Relaxed crystal structures

Sr2BiAlO6 (P21/c), relaxed in r2SCAN:
{"group": "P2_1/n", "cell": {"a": 5.637, "b": 5.608, "c": 7.932, "beta": 89.87}, "sites": [["Al", "2a", 0, 0, 0], ["Bi", "2d", 0, 0, 0.5], ["Sr", "4e", 0.9966, 0.516, 0.2491], ["O", "4e", 0.0553, 0.9943, 0.2395], ["O", "4e", 0.7383, 0.782, 0.0289], ["O", "4e", 0.7829, 0.2624, 0.0292]]}

Sr8Al12SnO24 (Pm-3m), relaxed in r2SCAN:
{"group": "Pm-3m", "cell": {"a": 9.471}, "sites": [["Sr", "8g", 0.2218, 0.2218, 0.2218], ["Al", "12h", 0.25, 0.5, 0], ["Sn", "1a", 0, 0, 0], ["O", "12i", 0, 0.339, 0.339], ["O", "12j", 0.5, 0.1597, 0.1597]]}

Sr8Al12SbO24I (P-43m), relaxed in r2SCAN:
{"group": "P-43m", "cell": {"a": 9.438}, "sites": [["Sb", "1a", 0, 0, 0], ["I", "1b", 0.5, 0.5, 0.5], ["Sr", "4e", 0.2118, 0.2118, 0.2118], ["Sr", "4e", 0.7387, 0.7387, 0.7387], ["Al", "12h", 0.2499, 0.5, 0], ["O", "12i", 0.1588, 0.1588, 0.4795], ["O", "12i", 0.6588, 0.6588, 0.9799]]}

Sr8Al12AsO24I (P-43m), relaxed in r2SCAN:
{"group": "P-43m", "cell": {"a": 9.388}, "sites": [["Sr", "4e", 0.1946, 0.1946, 0.1946], ["Sr", "4e", 0.7196, 0.7196, 0.7196], ["Al", "12h", 0.2497, 0.5, 0], ["As", "1a", 0, 0, 0], ["O", "12i", 0.1567, 0.1567, 0.4648], ["O", "12i", 0.344, 0.344, 0.9652], ["I", "1b", 0.5, 0.5, 0.5]]}

Sr12Al14O32Te (I-4), relaxed in r2SCAN:
{"group": "I-4", "cell": {"a": 12.32, "c": 12.469}, "sites": [["Te", "2a", 0, 0, 0], ["Sr", "4e", 0, 0, 0.2413], ["Sr", "4f", 0, 0.5, 0.9836], ["Sr", "8g", 0.136, 0.7683, 0.881], ["Sr", "8g", 0.2463, 0.8916, 0.6154], ["Al", "2b", 0, 0, 0.5], ["Al", "2c", 0, 0.5, 0.25], ["Al", "8g", 0.8736, 0.7497, 0.8773], ["Al", "8g", 0.0109, 0.7609, 0.6446], ["Al", "8g", 0.9821, 0.2675, 0.1134], ["O", "8g", 0.9268, 0.68, 0.5681], ["O", "8g", 0.059, 0.1956, 0.2054], ["O", "8g", 0.1432, 0.7107, 0.6689], ["O", "8g", 0.0351, 0.8907, 0.5837], ["O", "8g", 0.962, 0.7925, 0.7745], ["O", "8g", 0.8476, 0.2226, 0.0846], ["O", "8g", 0.9506, 0.4014, 0.16], ["O", "8g", 0.045, 0.2954, 0.9859]]}

Sr10Ca2Al14O32Te (I-4), relaxed in r2SCAN:
{"group": "I-4", "cell": {"a": 12.255, "c": 12.393}, "sites": [["Te", "2a", 0, 0, 0], ["Ca", "4e", 0, 0, 0.2394], ["Sr", "4f", 0, 0.5, 0.9826], ["Sr", "8g", 0.1366, 0.7711, 0.8809], ["Sr", "8g", 0.245, 0.8943, 0.6145], ["Al", "2b", 0, 0, 0.5], ["Al", "2c", 0, 0.5, 0.25], ["Al", "8g", 0.8731, 0.75, 0.8775], ["Al", "8g", 0.0104, 0.7626, 0.6469], ["Al", "8g", 0.9805, 0.2656, 0.1142], ["O", "8g", 0.9265, 0.6807, 0.57], ["O", "8g", 0.0526, 0.1886, 0.2076], ["O", "8g", 0.1427, 0.7099, 0.6717], ["O", "8g", 0.0353, 0.8928, 0.5868], ["O", "8g", 0.9617, 0.7986, 0.7764], ["O", "8g", 0.8455, 0.2247, 0.0824], ["O", "8g", 0.9504, 0.4005, 0.1608], ["O", "8g", 0.0466, 0.2951, 0.9877]]}

Sr12Ga4Al10O32Te (I-4), relaxed in r2SCAN:
{"group": "I-4", "cell": {"a": 12.395, "c": 12.555}, "sites": [["Te", "2a", 0, 0, 0], ["Sr", "4e", 0, 0, 0.2414], ["Sr", "4f", 0, 0.5, 0.9863], ["Sr", "8g", 0.1355, 0.7697, 0.882], ["Sr", "8g", 0.2487, 0.8901, 0.62], ["Al", "2b", 0, 0, 0.5], ["Al", "2c", 0, 0.5, 0.25], ["Al", "8g", 0.8738, 0.7526, 0.8782], ["Ga", "8g", 0.0123, 0.7599, 0.6437], ["Al", "8g", 0.9835, 0.2674, 0.1125], ["O", "8g", 0.9251, 0.6779, 0.5635], ["O", "8g", 0.0598, 0.1955, 0.2034], ["O", "8g", 0.1498, 0.7098, 0.6746], ["O", "8g", 0.0444, 0.8954, 0.5838], ["O", "8g", 0.9634, 0.7972, 0.7786], ["O", "8g", 0.8497, 0.2226, 0.0839], ["O", "8g", 0.9534, 0.4005, 0.1606], ["O", "8g", 0.0469, 0.2957, 0.9861]]}

Sr10Ca2Ga4Al10O32Te (I-4), relaxed in r2SCAN:
{"group": "I-4", "cell": {"a": 12.329, "c": 12.479}, "sites": [["Te", "2a", 0, 0, 0], ["Ca", "4e", 0, 0, 0.2393], ["Sr", "4f", 0, 0.5, 0.9853], ["Sr", "8g", 0.1358, 0.7721, 0.8818], ["Sr", "8g", 0.2477, 0.8928, 0.6196], ["Al", "2b", 0, 0, 0.5], ["Al", "2c", 0, 0.5, 0.25], ["Al", "8g", 0.8734, 0.7532, 0.8779], ["Ga", "8g", 0.0117, 0.7616, 0.6458], ["Al", "8g", 0.9821, 0.2654, 0.1129], ["O", "8g", 0.9252, 0.6786, 0.5648], ["O", "8g", 0.0541, 0.1889, 0.2051], ["O", "8g", 0.1492, 0.7086, 0.6775], ["O", "8g", 0.0444, 0.8977, 0.5871], ["O", "8g", 0.9626, 0.8043, 0.7798], ["O", "8g", 0.8476, 0.2246, 0.082], ["O", "8g", 0.9536, 0.3995, 0.1612], ["O", "8g", 0.0479, 0.2951, 0.987]]}

Sr12Ga8Al6O32Te (I-4), relaxed in r2SCAN:
{"group": "I-4", "cell": {"a": 12.462, "c": 12.628}, "sites": [["Te", "2a", 0, 0, 0], ["Sr", "4e", 0, 0, 0.2418], ["Sr", "4f", 0, 0.5, 0.9875], ["Sr", "8g", 0.1333, 0.7657, 0.88], ["Sr", "8g", 0.2477, 0.89, 0.6176], ["Al", "2b", 0, 0, 0.5], ["Al", "2c", 0, 0.5, 0.25], ["Al", "8g", 0.8733, 0.7498, 0.876], ["Ga", "8g", 0.0116, 0.7608, 0.6436], ["Ga", "8g", 0.9832, 0.2646, 0.1115], ["O", "8g", 0.9263, 0.6783, 0.5635], ["O", "8g", 0.0634, 0.1925, 0.2058], ["O", "8g", 0.1479, 0.7105, 0.6766], ["O", "8g", 0.0435, 0.8956, 0.5836], ["O", "8g", 0.9603, 0.7984, 0.7768], ["O", "8g", 0.8432, 0.2222, 0.0791], ["O", "8g", 0.9481, 0.4037, 0.161], ["O", "8g", 0.0442, 0.3006, 0.979]]}
